Relaxed structures from a DFT study of HBr adsorbed on hydroxylated monoclinic HfO2(-111), with 2.3 terminal OH, 2.3 bridging OH and 2.3 H2O per nm²

They can include metastable forms and reference structures, such as a clean host or a free molecule. Learned potentials proposed many of the starting structures, and made any amorphous part.

A slab (BrH25Hf36O84), relaxed in r2SCAN+rVV10 with the first 54 atoms held:
146
Lattice="11.8704 0 0 -4.9449 11.0328 0 0 0 28" pbc="T T F"
H 5.781 0.335 5.001
H 0.175 4.016 5.002
H 6.436 7.677 5
H 2.74 1.61 5.149
H 3.403 8.965 5.148
O 3.085 2.509 5.249
H 2.27 3.106 5.204
H 9.008 5.277 5.155
O -2.521 6.178 5.25
H 8.532 6.772 5.204
O 3.746 9.864 5.249
H 2.93 10.46 5.204
O 6.57 0.337 5.549
O 0.965 4.016 5.55
O 7.226 7.679 5.548
H 7.351 2.435 5.778
H 1.745 6.111 5.779
H -3.86 9.795 5.774
O 7.866 3.129 6.224
O 2.26 6.805 6.224
O -3.345 10.486 6.223
O 10.631 0.476 6.784
O 5.026 4.154 6.785
O -0.58 7.831 6.784
O 4.208 0.469 6.934
O -1.397 4.146 6.936
O 4.867 7.824 6.936
Hf 9.511 2.274 7.338
Hf 3.906 5.952 7.338
Hf -1.699 9.63 7.337
Hf 3.778 2.548 7.42
Hf -1.828 6.225 7.42
Hf 4.438 9.903 7.42
O 8.237 0.675 7.487
O 2.632 4.353 7.487
O -2.974 8.031 7.483
Hf 6.253 0.118 7.598
O 1.75 1.951 7.561
Hf 0.649 3.796 7.598
O 8.016 5.628 7.565
Hf 6.913 7.473 7.598
O 2.41 9.307 7.561
Hf 0.501 0.396 7.899
Hf 6.766 4.074 7.9
Hf 1.161 7.751 7.899
O 5.815 2.093 8.199
O 0.21 5.771 8.199
O 6.476 9.449 8.198
O -0.583 2.231 8.48
O 5.682 5.909 8.48
O 0.077 9.586 8.479
O 8.479 3.11 8.806
O 2.873 6.789 8.806
O -2.731 10.466 8.805
O 3.736 2.854 9.455
O -1.863 6.524 9.457
O 4.401 10.196 9.461
O 6.618 0.158 9.835
O 1.014 3.837 9.838
O 7.28 7.532 9.849
O 0.206 0.286 10.02
O 6.465 3.975 10.026
O 0.863 7.647 10.022
Hf 6.119 9.347 10.35
Hf 5.463 2 10.355
Hf -0.136 5.668 10.358
O 4.202 0.412 10.579
Hf -0.267 2.292 10.618
O -1.396 4.088 10.607
O 4.864 7.771 10.604
Hf 0.392 9.645 10.611
Hf 5.996 5.982 10.665
O 9.645 1.678 10.802
Hf 8.506 3.485 10.807
O 4.047 5.358 10.838
Hf 2.911 7.16 10.821
O -1.572 9.041 10.818
Hf -2.694 10.854 10.798
Hf 8.384 0.11 11.031
Hf 2.786 3.773 11.039
Hf -2.809 7.444 11.031
O 1.763 1.804 11.392
O 8.041 5.484 11.38
O 2.43 9.16 11.389
O 7.23 1.941 11.554
O 1.633 5.616 11.566
O -3.984 9.301 11.606
O 4.491 2.889 11.935
O -1.092 6.591 11.932
O 5.196 10.285 11.945
O -0.262 2.608 12.638
O 0.401 10.018 12.62
O 6.034 6.368 12.679
O 8.853 3.526 12.936
O -2.382 10.909 12.924
O 3.242 7.232 12.977
O 8.033 0.03 13.154
O 2.408 3.662 13.181
O -3.151 7.354 13.18
Hf 1.483 1.708 13.534
Hf 7.748 5.366 13.506
Hf 2.136 9.06 13.499
Hf -3.609 9.323 13.728
Hf 7.595 1.973 13.801
O 6.491 3.793 13.756
Hf 2.006 5.649 13.793
O 0.88 7.504 13.812
O 0.008 5.089 13.899
Hf 5.148 10.607 13.943
O 0.255 0.132 13.957
O 5.624 1.399 13.953
Hf 4.471 3.233 13.965
Hf -1.129 6.889 13.971
Hf -1.262 3.5 14.106
O 6.314 8.781 14.056
Hf -0.616 10.866 14.095
Hf 4.982 7.191 14.252
O 4.035 5.254 14.395
O 9.646 1.606 14.508
O -1.631 9 14.505
O 3.882 9.066 14.543
O 3.22 1.614 14.635
O 9.497 5.29 14.632
O 6.72 6.199 15.137
O 0.412 2.686 15.194
O 1.02 9.975 15.198
H 0.931 3.381 15.632
H 1.535 10.645 15.672
O 1.692 5.495 15.837
O 7.305 1.885 15.868
H 7.08 6.555 15.954
O -3.817 9.237 15.994
O 5.132 3.299 16.131
O -0.422 6.958 16.13
H 5.994 2.776 16.19
H 0.408 6.364 16.16
H -0.073 7.857 16.218
H 5.354 4.226 16.304
H 7.255 9.69 16.334
O 5.545 10.379 16.295
H 8.104 1.982 16.392
H 2.466 5.655 16.392
H -3.054 9.423 16.548
H 5.05 9.58 16.611
H 10.21 0.107 16.815
Br 4.567 7.372 17.015

A slab (BrH25Hf36O84), relaxed in r2SCAN+rVV10 with the first 54 atoms held:
146
Lattice="11.8704 0 0 -4.9449 11.0328 0 0 0 28" pbc="T T F"
H 5.781 0.335 5.001
H 0.175 4.016 5.002
H 6.436 7.677 5
H 2.74 1.61 5.149
H 3.403 8.965 5.148
O 3.085 2.509 5.249
H 2.27 3.106 5.204
H 9.008 5.277 5.155
O -2.521 6.178 5.25
H 8.532 6.772 5.204
O 3.746 9.864 5.249
H 2.93 10.46 5.204
O 6.57 0.337 5.549
O 0.965 4.016 5.55
O 7.226 7.679 5.548
H 7.351 2.435 5.778
H 1.745 6.111 5.779
H -3.86 9.795 5.774
O 7.866 3.129 6.224
O 2.26 6.805 6.224
O -3.345 10.486 6.223
O 10.631 0.476 6.784
O 5.026 4.154 6.785
O -0.58 7.831 6.784
O 4.208 0.469 6.934
O -1.397 4.146 6.936
O 4.867 7.824 6.936
Hf 9.511 2.274 7.338
Hf 3.906 5.952 7.338
Hf -1.699 9.63 7.337
Hf 3.778 2.548 7.42
Hf -1.828 6.225 7.42
Hf 4.438 9.903 7.42
O 8.237 0.675 7.487
O 2.632 4.353 7.487
O -2.974 8.031 7.483
Hf 6.253 0.118 7.598
O 1.75 1.951 7.561
Hf 0.649 3.796 7.598
O 8.016 5.628 7.565
Hf 6.913 7.473 7.598
O 2.41 9.307 7.561
Hf 0.501 0.396 7.899
Hf 6.766 4.074 7.9
Hf 1.161 7.751 7.899
O 5.815 2.093 8.199
O 0.21 5.771 8.199
O 6.476 9.449 8.198
O -0.583 2.231 8.48
O 5.682 5.909 8.48
O 0.077 9.586 8.479
O 8.479 3.11 8.806
O 2.873 6.789 8.806
O -2.731 10.466 8.805
O 3.746 2.863 9.465
O -1.858 6.55 9.457
O 4.406 10.216 9.454
O 6.624 0.182 9.839
O 1.021 3.844 9.841
O 7.284 7.517 9.838
O 0.203 0.296 10.022
O 6.472 3.972 10.025
O 0.86 7.65 10.023
Hf 5.457 1.998 10.351
Hf -0.141 5.677 10.361
Hf 6.129 9.347 10.357
O -1.404 4.09 10.541
O 4.197 0.417 10.562
Hf -0.265 2.3 10.618
Hf 5.997 5.98 10.629
O 4.863 7.77 10.575
Hf 0.397 9.656 10.619
O 9.649 1.691 10.848
Hf 8.521 3.51 10.802
O 4.047 5.361 10.837
Hf 2.902 7.17 10.807
Hf -2.703 10.848 10.812
O -1.547 9.037 10.863
Hf 8.401 0.095 11.029
Hf -2.814 7.452 11.045
Hf 2.781 3.785 11.053
O 1.763 1.815 11.389
O 8.027 5.495 11.394
O 2.433 9.174 11.375
O 7.233 1.956 11.599
O 1.633 5.62 11.569
O -3.973 9.293 11.564
O 5.158 10.25 11.933
O 4.517 2.89 11.959
O -1.138 6.508 11.952
O -0.227 2.748 12.625
O 6.038 6.376 12.642
O 0.465 10.133 12.61
O 8.862 3.588 12.924
O 3.262 7.26 12.927
O -2.36 10.927 12.933
O 8.046 0.018 13.182
O 2.427 3.695 13.196
O -3.166 7.376 13.207
Hf 1.487 1.727 13.522
Hf 7.764 5.408 13.527
Hf 2.149 9.065 13.506
O 0.841 7.537 13.567
O 0.218 0.157 13.728
Hf 7.621 2.004 13.716
Hf 2.022 5.707 13.797
Hf -3.61 9.354 13.794
O 6.526 3.831 13.883
Hf 4.481 3.242 13.97
Hf -1.11 6.939 13.986
O 6.281 8.784 13.963
Hf 5.136 10.598 13.966
O 5.682 1.437 14.075
Hf -1.236 3.539 14.13
O 0.079 5.126 14.117
Hf 4.984 7.2 14.126
Hf -0.599 10.882 14.091
O 4.08 5.27 14.378
O -1.56 9.017 14.438
O 9.58 1.67 14.481
O 3.245 1.636 14.613
O -2.372 5.317 14.641
O 3.889 9.024 14.621
O 0.33 2.527 15.182
O 6.637 6.308 15.222
O 1.007 9.907 15.19
O 2.059 6.513 15.692
H 7.152 6.97 15.709
O -3.884 9.283 15.85
H 1.553 10.439 15.78
H 0.89 2.951 15.882
O 7.378 1.927 15.993
H 0.653 6.863 16.036
H 11.163 0.636 16.141
O -0.34 7.177 16.061
O 5.866 10.764 16.103
O 5.126 3.428 16.22
H 5.43 4.351 16.217
H -0.266 8.135 16.171
H 6.682 10.17 16.179
H 6.573 2.405 16.302
H 2.387 5.891 16.367
H -3.107 9.31 16.413
H 8.124 2.113 16.572
H 4.253 3.443 16.745
Br 2.316 3.727 17.384

A slab (BrH25Hf36O84), relaxed in r2SCAN+rVV10 with the first 54 atoms held:
146
Lattice="11.8704 0 0 -4.9449 11.0328 0 0 0 28" pbc="T T F"
H 5.781 0.335 5.001
H 0.175 4.016 5.002
H 6.436 7.677 5
H 2.74 1.61 5.149
H 3.403 8.965 5.148
O 3.085 2.509 5.249
H 2.27 3.106 5.204
H 9.008 5.277 5.155
O -2.521 6.178 5.25
H 8.532 6.772 5.204
O 3.746 9.864 5.249
H 2.93 10.46 5.204
O 6.57 0.337 5.549
O 0.965 4.016 5.55
O 7.226 7.679 5.548
H 7.351 2.435 5.778
H 1.745 6.111 5.779
H -3.86 9.795 5.774
O 7.866 3.129 6.224
O 2.26 6.805 6.224
O -3.345 10.486 6.223
O 10.631 0.476 6.784
O 5.026 4.154 6.785
O -0.58 7.831 6.784
O 4.208 0.469 6.934
O -1.397 4.146 6.936
O 4.867 7.824 6.936
Hf 9.511 2.274 7.338
Hf 3.906 5.952 7.338
Hf -1.699 9.63 7.337
Hf 3.778 2.548 7.42
Hf -1.828 6.225 7.42
Hf 4.438 9.903 7.42
O 8.237 0.675 7.487
O 2.632 4.353 7.487
O -2.974 8.031 7.483
Hf 6.253 0.118 7.598
O 1.75 1.951 7.561
Hf 0.649 3.796 7.598
O 8.016 5.628 7.565
Hf 6.913 7.473 7.598
O 2.41 9.307 7.561
Hf 0.501 0.396 7.899
Hf 6.766 4.074 7.9
Hf 1.161 7.751 7.899
O 5.815 2.093 8.199
O 0.21 5.771 8.199
O 6.476 9.449 8.198
O -0.583 2.231 8.48
O 5.682 5.909 8.48
O 0.077 9.586 8.479
O 8.479 3.11 8.806
O 2.873 6.789 8.806
O -2.731 10.466 8.805
O 3.738 2.849 9.457
O -1.868 6.532 9.456
O 4.399 10.193 9.453
O 6.623 0.15 9.834
O 1.017 3.842 9.84
O 7.269 7.515 9.845
O 0.207 0.297 10.019
O 6.466 3.977 10.025
O 0.868 7.644 10.022
Hf 5.469 1.986 10.343
Hf -0.149 5.675 10.356
Hf 6.126 9.349 10.357
O 4.21 0.409 10.591
Hf -0.267 2.295 10.613
O -1.404 4.093 10.584
O 4.865 7.766 10.63
Hf 0.397 9.639 10.614
Hf 5.993 5.98 10.667
O 9.648 1.687 10.815
Hf 8.503 3.496 10.8
O 4.039 5.352 10.827
Hf 2.913 7.15 10.824
O -1.56 9.038 10.812
Hf -2.699 10.84 10.805
Hf 8.399 0.103 11.023
Hf 2.784 3.775 11.037
Hf -2.823 7.463 11.036
O 1.778 1.808 11.395
O 8.023 5.495 11.393
O 2.445 9.137 11.406
O 7.232 1.945 11.553
O 1.623 5.618 11.58
O -3.976 9.297 11.563
O 4.513 2.897 11.926
O -1.106 6.589 11.933
O 5.178 10.28 11.923
O -0.228 2.687 12.619
O 0.42 9.997 12.619
O 5.978 6.304 12.707
O 8.84 3.545 12.919
O -2.36 10.891 12.932
O 3.264 7.173 13.037
O 8.039 0.025 13.144
O 2.473 3.694 13.196
O -3.172 7.372 13.184
Hf 1.486 1.709 13.51
Hf 7.732 5.375 13.513
Hf 2.147 9.055 13.516
O 0.232 0.172 13.752
Hf 7.613 1.962 13.779
Hf 1.933 5.655 13.804
O 0.876 7.502 13.806
Hf -3.594 9.348 13.809
O 5.625 1.367 13.881
Hf 4.513 3.108 13.94
O 6.509 3.773 13.855
O 0 5.099 13.902
Hf 5.137 10.645 13.946
Hf -1.157 6.913 13.966
O 6.295 8.815 13.964
Hf -1.281 3.515 14.083
Hf -0.608 10.815 14.099
Hf 5.034 7.311 14.259
O 9.638 1.653 14.461
O -1.556 8.959 14.465
O 3.233 1.587 14.624
O 4.055 5.185 14.583
O 9.487 5.295 14.621
O 3.895 9.095 14.561
O 6.747 6.293 15.13
O 0.377 2.638 15.186
O 1.059 9.989 15.186
H 4.078 5.27 15.555
H 1.58 10.687 15.624
H 0.893 3.285 15.693
O 7.276 1.613 15.817
O -3.829 9.466 15.847
O 1.655 5.506 15.855
H 7.118 6.628 15.95
O -0.483 6.921 16.126
O 5.822 10.753 16.107
H 11.067 0.637 16.194
H 5.977 2.48 16.181
O 5.167 3.091 16.166
H 0.348 6.328 16.15
H 6.669 10.205 16.191
H -0.152 7.817 16.279
H 8.05 1.6 16.387
H -3.072 9.377 16.429
H 5.516 3.941 16.464
H 2.333 5.818 16.473
Br 4.397 7.101 16.943

A slab (BrH25Hf36O84), relaxed in r2SCAN+rVV10 with the first 54 atoms held:
146
Lattice="11.8704 0 0 -4.9449 11.0328 0 0 0 28" pbc="T T F"
H 5.781 0.335 5.001
H 0.175 4.016 5.002
H 6.436 7.677 5
H 2.74 1.61 5.149
H 3.403 8.965 5.148
O 3.085 2.509 5.249
H 2.27 3.106 5.204
H 9.008 5.277 5.155
O -2.521 6.178 5.25
H 8.532 6.772 5.204
O 3.746 9.864 5.249
H 2.93 10.46 5.204
O 6.57 0.337 5.549
O 0.965 4.016 5.55
O 7.226 7.679 5.548
H 7.351 2.435 5.778
H 1.745 6.111 5.779
H -3.86 9.795 5.774
O 7.866 3.129 6.224
O 2.26 6.805 6.224
O -3.345 10.486 6.223
O 10.631 0.476 6.784
O 5.026 4.154 6.785
O -0.58 7.831 6.784
O 4.208 0.469 6.934
O -1.397 4.146 6.936
O 4.867 7.824 6.936
Hf 9.511 2.274 7.338
Hf 3.906 5.952 7.338
Hf -1.699 9.63 7.337
Hf 3.778 2.548 7.42
Hf -1.828 6.225 7.42
Hf 4.438 9.903 7.42
O 8.237 0.675 7.487
O 2.632 4.353 7.487
O -2.974 8.031 7.483
Hf 6.253 0.118 7.598
O 1.75 1.951 7.561
Hf 0.649 3.796 7.598
O 8.016 5.628 7.565
Hf 6.913 7.473 7.598
O 2.41 9.307 7.561
Hf 0.501 0.396 7.899
Hf 6.766 4.074 7.9
Hf 1.161 7.751 7.899
O 5.815 2.093 8.199
O 0.21 5.771 8.199
O 6.476 9.449 8.198
O -0.583 2.231 8.48
O 5.682 5.909 8.48
O 0.077 9.586 8.479
O 8.479 3.11 8.806
O 2.873 6.789 8.806
O -2.731 10.466 8.805
O 3.739 2.85 9.46
O -1.866 6.528 9.46
O 4.399 10.204 9.46
O 6.619 0.161 9.839
O 1.014 3.839 9.839
O 7.279 7.516 9.839
O 0.206 0.292 10.022
O 6.471 3.97 10.022
O 0.865 7.648 10.022
Hf 5.461 1.994 10.36
Hf -0.143 5.672 10.361
Hf 6.122 9.349 10.361
O 4.205 0.414 10.602
Hf -0.264 2.293 10.618
O -1.4 4.091 10.601
Hf 6.001 5.971 10.619
O 4.866 7.768 10.605
Hf 0.397 9.648 10.618
O 9.648 1.683 10.818
Hf 8.51 3.486 10.81
O 4.042 5.361 10.816
Hf 2.904 7.161 10.812
O -1.562 9.038 10.818
Hf -2.701 10.84 10.809
Hf 8.394 0.101 11.04
Hf 2.786 3.781 11.042
Hf -2.816 7.456 11.041
O 1.772 1.806 11.396
O 8.036 5.483 11.398
O 2.433 9.159 11.398
O 7.233 1.938 11.573
O 1.627 5.615 11.573
O -3.977 9.292 11.572
O 4.512 2.925 11.941
O -1.095 6.596 11.944
O 5.172 10.277 11.941
O -0.241 2.655 12.63
O 6.021 6.325 12.633
O 0.418 10.008 12.629
O 8.837 3.546 12.941
O 3.232 7.219 12.946
O -2.373 10.9 12.941
O 8.039 0 13.19
O 2.432 3.68 13.195
O -3.172 7.356 13.193
Hf 1.484 1.7 13.523
Hf 7.75 5.38 13.527
Hf 2.143 9.057 13.525
O 0.235 0.141 13.844
Hf 7.599 1.969 13.8
Hf 1.995 5.649 13.814
O 0.893 7.5 13.844
Hf -3.612 9.325 13.803
O 5.613 1.415 13.91
O 6.505 3.819 13.865
O 0.01 5.093 13.926
O 6.271 8.77 13.915
Hf 4.475 3.227 13.972
Hf -1.132 6.906 13.979
Hf 5.132 10.581 13.975
Hf -1.268 3.505 14.098
Hf 4.997 7.179 14.102
Hf -0.609 10.859 14.097
O 9.638 1.624 14.476
O 4.042 5.293 14.482
O -1.569 8.98 14.476
O 3.224 1.628 14.634
O 9.489 5.302 14.638
O 3.884 8.982 14.638
O 0.37 2.625 15.2
O 6.656 6.334 15.201
O 1.045 10.008 15.199
H 7.172 7.033 15.639
H 1.561 10.706 15.638
H 0.901 3.267 15.7
O 7.271 1.716 15.851
O 1.68 5.487 15.861
O -3.934 9.09 15.852
H 11.14 0.493 16.225
H 5.984 2.622 16.191
O 5.161 3.214 16.159
H 0.375 6.363 16.201
O -0.451 6.948 16.155
H 6.639 10.022 16.197
O 5.833 10.63 16.152
H 5.489 4.114 16.295
H -0.119 7.851 16.259
H 8.061 1.716 16.399
H 2.45 5.439 16.433
H -3.144 9.098 16.399
Br 2.695 2.574 17.96
H 1.614 2.502 18.881

A slab (BrH25Hf36O84), relaxed in r2SCAN+rVV10 with the first 54 atoms held:
146
Lattice="11.8704 0 0 -4.9449 11.0328 0 0 0 28" pbc="T T F"
H 5.781 0.335 5.001
H 0.175 4.016 5.002
H 6.436 7.677 5
H 2.74 1.61 5.149
H 3.403 8.965 5.148
O 3.085 2.509 5.249
H 2.27 3.106 5.204
H 9.008 5.277 5.155
O -2.521 6.178 5.25
H 8.532 6.772 5.204
O 3.746 9.864 5.249
H 2.93 10.46 5.204
O 6.57 0.337 5.549
O 0.965 4.016 5.55
O 7.226 7.679 5.548
H 7.351 2.435 5.778
H 1.745 6.111 5.779
H -3.86 9.795 5.774
O 7.866 3.129 6.224
O 2.26 6.805 6.224
O -3.345 10.486 6.223
O 10.631 0.476 6.784
O 5.026 4.154 6.785
O -0.58 7.831 6.784
O 4.208 0.469 6.934
O -1.397 4.146 6.936
O 4.867 7.824 6.936
Hf 9.511 2.274 7.338
Hf 3.906 5.952 7.338
Hf -1.699 9.63 7.337
Hf 3.778 2.548 7.42
Hf -1.828 6.225 7.42
Hf 4.438 9.903 7.42
O 8.237 0.675 7.487
O 2.632 4.353 7.487
O -2.974 8.031 7.483
Hf 6.253 0.118 7.598
O 1.75 1.951 7.561
Hf 0.649 3.796 7.598
O 8.016 5.628 7.565
Hf 6.913 7.473 7.598
O 2.41 9.307 7.561
Hf 0.501 0.396 7.899
Hf 6.766 4.074 7.9
Hf 1.161 7.751 7.899
O 5.815 2.093 8.199
O 0.21 5.771 8.199
O 6.476 9.449 8.198
O -0.583 2.231 8.48
O 5.682 5.909 8.48
O 0.077 9.586 8.479
O 8.479 3.11 8.806
O 2.873 6.789 8.806
O -2.731 10.466 8.805
O 3.739 2.856 9.455
O -1.859 6.533 9.458
O 4.393 10.189 9.455
O 6.614 0.157 9.831
O 1.019 3.851 9.847
O 7.277 7.515 9.84
O 0.202 0.288 10.02
O 6.466 3.971 10.026
O 0.864 7.647 10.017
Hf 5.46 1.992 10.354
Hf -0.142 5.679 10.362
Hf 6.126 9.345 10.355
O 4.199 0.41 10.6
Hf -0.263 2.295 10.612
O -1.398 4.09 10.585
O 4.872 7.765 10.617
Hf 0.385 9.646 10.603
Hf 6.003 5.973 10.654
O 9.652 1.676 10.808
Hf 8.512 3.483 10.802
O 4.046 5.369 10.841
Hf 2.919 7.171 10.817
O -1.569 9.035 10.811
Hf -2.708 10.834 10.81
Hf 8.392 0.1 11.024
Hf 2.789 3.782 11.039
Hf -2.821 7.454 11.04
O 1.775 1.8 11.38
O 8.047 5.482 11.373
O 2.409 9.159 11.39
O 7.235 1.929 11.557
O 1.651 5.647 11.582
O -3.99 9.286 11.576
O 4.502 2.909 11.926
O -1.101 6.587 11.941
O 5.168 10.268 11.931
O -0.24 2.663 12.616
O 0.389 9.992 12.628
O 6.037 6.307 12.685
O 8.857 3.532 12.922
O -2.395 10.884 12.943
O 3.286 7.332 13.045
O 2.404 3.66 13.172
O -3.175 7.356 13.188
O 3.104 11.022 13.163
Hf 1.49 1.71 13.502
Hf 7.776 5.347 13.497
Hf 2.067 9.084 13.497
O 0.212 0.156 13.765
Hf 7.588 1.96 13.788
O 6.513 3.774 13.81
Hf 2.017 5.656 13.798
O 0.881 7.507 13.8
Hf -3.638 9.312 13.816
O 5.61 1.379 13.889
O 0.035 5.092 13.919
Hf 5.171 10.668 13.942
Hf 4.477 3.208 13.954
Hf -1.134 6.905 13.978
O 6.201 8.785 14.001
Hf -1.252 3.52 14.09
Hf -0.644 10.857 14.107
O 4.048 5.221 14.348
Hf 5.034 7.109 14.255
O 9.643 1.637 14.464
O -1.583 8.963 14.469
O 3.215 1.612 14.625
O -2.358 5.288 14.623
O 3.774 9.164 14.818
O 6.778 6.206 15.137
O 0.381 2.623 15.189
O 1.017 10.016 15.2
H 1.525 10.738 15.615
H 0.911 3.274 15.675
O 7.27 1.692 15.833
O 1.722 5.529 15.833
H 3.786 9.034 15.785
H 7.148 6.611 15.926
O -3.881 9.403 15.856
O 5.119 3.21 16.135
O -0.429 6.914 16.128
O 5.789 10.69 16.128
H 5.958 2.662 16.197
H 0.426 6.35 16.152
H 6.646 10.143 16.199
H 11.009 0.573 16.276
H -0.136 7.819 16.3
H 8.057 1.694 16.385
H 5.351 4.117 16.381
H 2.491 5.716 16.39
H -3.114 9.348 16.429
Br 4.477 7.166 16.969

A slab (BrH25Hf36O84), relaxed in r2SCAN+rVV10 with the first 54 atoms held:
146
Lattice="11.8704 0 0 -4.9449 11.0328 0 0 0 28" pbc="T T F"
H 5.781 0.335 5.001
H 0.175 4.016 5.002
H 6.436 7.677 5
H 2.74 1.61 5.149
H 3.403 8.965 5.148
O 3.085 2.509 5.249
H 2.27 3.106 5.204
H 9.008 5.277 5.155
O -2.521 6.178 5.25
H 8.532 6.772 5.204
O 3.746 9.864 5.249
H 2.93 10.46 5.204
O 6.57 0.337 5.549
O 0.965 4.016 5.55
O 7.226 7.679 5.548
H 7.351 2.435 5.778
H 1.745 6.111 5.779
H -3.86 9.795 5.774
O 7.866 3.129 6.224
O 2.26 6.805 6.224
O -3.345 10.486 6.223
O 10.631 0.476 6.784
O 5.026 4.154 6.785
O -0.58 7.831 6.784
O 4.208 0.469 6.934
O -1.397 4.146 6.936
O 4.867 7.824 6.936
Hf 9.511 2.274 7.338
Hf 3.906 5.952 7.338
Hf -1.699 9.63 7.337
Hf 3.778 2.548 7.42
Hf -1.828 6.225 7.42
Hf 4.438 9.903 7.42
O 8.237 0.675 7.487
O 2.632 4.353 7.487
O -2.974 8.031 7.483
Hf 6.253 0.118 7.598
O 1.75 1.951 7.561
Hf 0.649 3.796 7.598
O 8.016 5.628 7.565
Hf 6.913 7.473 7.598
O 2.41 9.307 7.561
Hf 0.501 0.396 7.899
Hf 6.766 4.074 7.9
Hf 1.161 7.751 7.899
O 5.815 2.093 8.199
O 0.21 5.771 8.199
O 6.476 9.449 8.198
O -0.583 2.231 8.48
O 5.682 5.909 8.48
O 0.077 9.586 8.479
O 8.479 3.11 8.806
O 2.873 6.789 8.806
O -2.731 10.466 8.805
O 3.735 2.847 9.459
O -1.866 6.515 9.454
O 4.397 10.19 9.466
O 6.618 0.159 9.84
O 1.014 3.833 9.838
O 7.275 7.53 9.85
O 0.207 0.285 10.02
O 6.465 3.973 10.025
O 0.863 7.646 10.021
Hf 5.464 2 10.358
Hf -0.134 5.664 10.354
Hf 6.112 9.351 10.359
O 4.203 0.415 10.593
Hf -0.266 2.288 10.618
O -1.392 4.086 10.62
O 4.863 7.771 10.623
Hf 0.393 9.645 10.612
Hf 5.993 5.979 10.662
O 9.642 1.679 10.791
Hf 8.507 3.481 10.803
O 4.042 5.358 10.826
Hf 2.907 7.157 10.819
O -1.575 9.039 10.809
Hf -2.694 10.853 10.799
Hf 8.389 0.109 11.043
Hf 2.787 3.77 11.044
Hf -2.811 7.444 11.023
O 1.764 1.801 11.397
O 8.039 5.481 11.376
O 2.428 9.156 11.393
O 7.23 1.944 11.563
O 1.633 5.611 11.565
O -3.985 9.297 11.604
O 4.51 2.916 11.941
O -1.088 6.597 11.921
O 5.204 10.306 11.954
O -0.272 2.572 12.643
O 0.388 10 12.621
O 6.027 6.325 12.683
O 8.834 3.536 12.931
O -2.404 10.899 12.924
O 3.235 7.218 12.977
O 8.024 0.016 13.162
O 2.403 3.649 13.184
O -3.155 7.338 13.167
Hf 1.471 1.691 13.545
Hf 7.756 5.356 13.495
Hf 2.122 9.059 13.506
Hf -3.63 9.31 13.723
Hf 7.592 1.965 13.813
Hf 2 5.632 13.796
O 0.88 7.493 13.816
O 5.612 1.395 13.913
O 6.508 3.803 13.892
O 0.006 5.078 13.873
Hf 4.471 3.217 13.974
Hf -1.125 6.881 13.951
O 6.28 8.751 13.969
Hf 5.129 10.599 13.98
O 0.269 0.098 14.069
Hf -1.27 3.489 14.104
Hf -0.627 10.859 14.095
Hf 4.954 7.189 14.228
O 4.041 5.232 14.399
O 9.634 1.616 14.466
O -1.628 8.995 14.491
O 3.212 1.605 14.623
O -2.365 5.285 14.626
O 3.865 9.049 14.559
O 0.405 2.691 15.189
O 6.822 6.349 15.166
O 1.015 9.988 15.19
H 0.918 3.383 15.639
H 1.533 10.668 15.654
O 1.668 5.482 15.835
H 7.532 7.756 15.796
O 7.286 1.734 15.862
O -3.835 8.614 15.894
H 6.615 5.852 15.965
O -0.44 6.963 16.124
H 5.955 2.602 16.234
O 5.065 3.077 16.177
H 0.378 6.351 16.159
H -0.067 7.854 16.204
H -2.951 8.395 16.22
O 5.428 10.415 16.263
H 8.084 1.698 16.398
H 2.434 5.67 16.395
H 6.348 10.52 16.53
H 5.133 3.925 16.631
H 5.149 9.528 16.57
Br 4.53 7.193 16.981
